Relaxed structures: Im-3m Li(110) on Ccce AuSn4(010)

15 cells of Li(110) on 3 of AuSn4(010), with [1-15] along [101]; the film is strained by +2.8% and −2.9% in the plane and −0.5% along its normal. The learned potential PET-MAD placed the film on the substrate, for up to three pairs of terminations. DFT then relaxed up to 6 Å on each side of the interface, with the rest of the substrate held and the rest of the film rigid, and the same atoms of each slab alone.

The interface (Au12Li75Sn48), relaxed in r2SCAN+rVV10:
135
Lattice="6.5157 6.5326 0 -13.0314 6.5326 0 0 0 34.56" pbc="T T F"
Au -6.519 6.525 6.779
Au -0.003 6.525 6.779
Au -6.519 13.058 6.779
Sn -1.86 1.823 7.164
Sn 1.808 1.851 7.22
Sn -8.334 4.671 7.224
Sn -4.662 4.696 7.16
Sn -1.818 4.671 7.224
Sn 1.854 4.696 7.16
Sn -8.376 8.356 7.164
Sn -4.708 8.383 7.22
Sn -1.86 8.356 7.164
Sn 1.807 8.383 7.22
Sn -8.334 11.204 7.224
Sn -4.662 11.229 7.16
Sn 1.076 1.084 10.025
Sn -7.588 5.458 10.026
Sn -1.073 5.458 10.026
Sn 5.443 5.458 10.026
Sn -5.44 7.616 10.025
Sn 1.076 7.616 10.025
Sn -2.182 2.194 10.056
Sn -4.335 4.349 10.057
Sn 2.18 4.349 10.057
Sn -8.697 8.726 10.056
Sn -2.182 8.726 10.056
Sn -4.335 10.882 10.057
Au -6.516 3.266 11.579
Au 0 3.266 11.579
Au -9.774 6.533 11.579
Au -3.258 6.533 11.579
Au 3.258 6.533 11.579
Au -6.516 9.799 11.579
Sn -1.025 0.995 12.986
Sn 1.01 5.539 13.001
Sn 2.244 2.262 13.064
Sn -2.234 4.269 13.057
Sn -1.148 7.614 13.101
Sn -5.371 11.992 13.096
Sn -5.413 5.505 13.178
Sn -7.637 7.571 13.188
Sn 2.136 8.72 13.199
Sn -4.379 8.784 13.195
Sn -2.108 10.834 13.243
Sn -8.633 10.881 13.196
Sn 1.756 5.112 15.737
Sn -1.53 1.39 15.781
Sn -1.33 4.506 15.824
Sn 1.456 1.987 15.88
Sn -7.212 4.33 15.911
Sn -4.355 5.845 15.924
Sn -5.71 8.61 15.882
Sn -4.668 12.057 15.944
Sn -8.588 7.169 15.968
Sn -1.776 7.484 15.956
Sn 1.404 8.316 16.097
Sn -7.792 11.219 16.095
Au -3.223 9.767 16.535
Li 3.465 6.49 17.606
Li 2.799 3.684 17.797
Li 0.139 6.224 17.805
Li -6.446 6.434 17.805
Au -2.749 2.833 17.896
Li -0.075 0.139 17.973
Li -0.112 3.134 18
Li -5.094 4.107 17.963
Li -7.664 8.809 18.021
Li -8.928 5.053 18.177
Li -2.584 5.424 18.213
Li -10.354 7.479 18.234
Li -3.993 7.927 18.164
Li -1.108 8.946 18.208
Li -5.359 10.586 18.183
Li 1.809 8.219 18.895
Au -8.107 11.126 18.949
Li -2.045 1.475 20.089
Li -3.453 3.879 20.446
Li 2.634 5.359 20.358
Li 0.954 1.987 20.646
Li -6.733 3.978 20.593
Li -0.414 4.67 20.585
Li -10.936 5.855 20.648
Li -4.956 6.639 20.601
Li -8.049 6.651 20.578
Li -1.973 7.179 20.615
Li -9.225 9.347 20.592
Li -6.297 9.435 20.574
Li -3.195 9.787 20.587
Li -7.24 12.148 20.949
Li 0.712 7.697 21.018
Li -0.106 0.518 23.095
Li -4.45 2.696 23.095
Li -1.41 3.132 23.095
Li 1.631 3.567 23.095
Li -8.794 4.874 23.095
Li -5.753 5.309 23.095
Li -2.713 5.745 23.095
Li 0.328 6.18 23.095
Li 3.369 6.616 23.095
Li -10.097 7.487 23.095
Li -7.057 7.922 23.095
Li -4.016 8.358 23.095
Li -0.975 8.793 23.095
Li -8.36 10.535 23.095
Li -5.319 10.971 23.095
Li -2.276 1.613 25.501
Li 0.764 2.048 25.501
Li -6.62 3.79 25.501
Li -3.579 4.226 25.501
Li -0.539 4.661 25.501
Li 2.502 5.097 25.501
Li -10.964 5.968 25.501
Li -7.923 6.403 25.501
Li -4.883 6.839 25.501
Li -1.842 7.274 25.501
Li 1.199 7.71 25.501
Li -9.226 9.016 25.501
Li -6.186 9.452 25.501
Li -3.145 9.887 25.501
Li -7.489 12.065 25.501
Li -0.119 0.538 27.85
Li -4.462 2.716 27.85
Li -1.422 3.151 27.85
Li 1.619 3.587 27.85
Li -8.806 4.893 27.85
Li -5.766 5.329 27.85
Li -2.725 5.764 27.85
Li 0.316 6.2 27.85
Li 3.356 6.635 27.85
Li -10.109 7.506 27.85
Li -7.069 7.942 27.85
Li -4.028 8.377 27.85
Li -0.987 8.813 27.85
Li -8.372 10.555 27.85
Li -5.331 10.99 27.85

The strained slab of Im-3m Li(110) alone (Li75), relaxed in r2SCAN+rVV10:
75
Lattice="6.5157 6.5326 0 -13.0314 6.5326 0 0 0 23.04" pbc="T T F"
Li -0.094 0.527 6.768
Li -4.438 2.704 6.768
Li -1.397 3.14 6.768
Li 1.643 3.575 6.768
Li -8.782 4.882 6.768
Li -5.741 5.317 6.768
Li -2.7 5.753 6.768
Li 0.34 6.189 6.768
Li 3.381 6.624 6.768
Li -10.085 7.495 6.768
Li -7.044 7.931 6.768
Li -4.004 8.366 6.768
Li -0.963 8.802 6.768
Li -8.347 10.544 6.768
Li -5.307 10.979 6.768
Li -2.253 1.602 9.116
Li 0.788 2.038 9.116
Li -6.597 3.78 9.116
Li -3.556 4.215 9.116
Li -0.516 4.651 9.116
Li 2.525 5.086 9.116
Li -10.941 5.957 9.116
Li -7.9 6.393 9.116
Li -4.859 6.828 9.116
Li -1.819 7.264 9.116
Li 1.222 7.699 9.116
Li -9.203 9.006 9.116
Li -6.162 9.441 9.116
Li -3.122 9.877 9.116
Li -7.466 12.054 9.116
Li -0.081 0.506 11.517
Li -4.425 2.683 11.517
Li -1.384 3.119 11.517
Li 1.656 3.554 11.517
Li -8.769 4.861 11.517
Li -5.728 5.296 11.517
Li -2.687 5.732 11.517
Li 0.353 6.167 11.517
Li 3.394 6.603 11.517
Li -10.072 7.474 11.517
Li -7.031 7.909 11.517
Li -3.991 8.345 11.517
Li -0.95 8.78 11.517
Li -8.334 10.522 11.517
Li -5.294 10.958 11.517
Li -2.251 1.6 13.922
Li 0.79 2.035 13.922
Li -6.595 3.777 13.922
Li -3.554 4.213 13.922
Li -0.513 4.648 13.922
Li 2.527 5.084 13.922
Li -10.938 5.955 13.922
Li -7.898 6.39 13.922
Li -4.857 6.826 13.922
Li -1.816 7.261 13.922
Li 1.224 7.697 13.922
Li -9.201 9.003 13.922
Li -6.16 9.439 13.922
Li -3.12 9.874 13.922
Li -7.463 12.052 13.922
Li -0.093 0.525 16.272
Li -4.437 2.703 16.272
Li -1.397 3.138 16.272
Li 1.644 3.574 16.272
Li -8.781 4.88 16.272
Li -5.74 5.316 16.272
Li -2.7 5.752 16.272
Li 0.341 6.187 16.272
Li 3.382 6.622 16.272
Li -10.084 7.494 16.272
Li -7.043 7.929 16.272
Li -4.003 8.364 16.272
Li -0.962 8.8 16.272
Li -8.347 10.542 16.272
Li -5.306 10.977 16.272
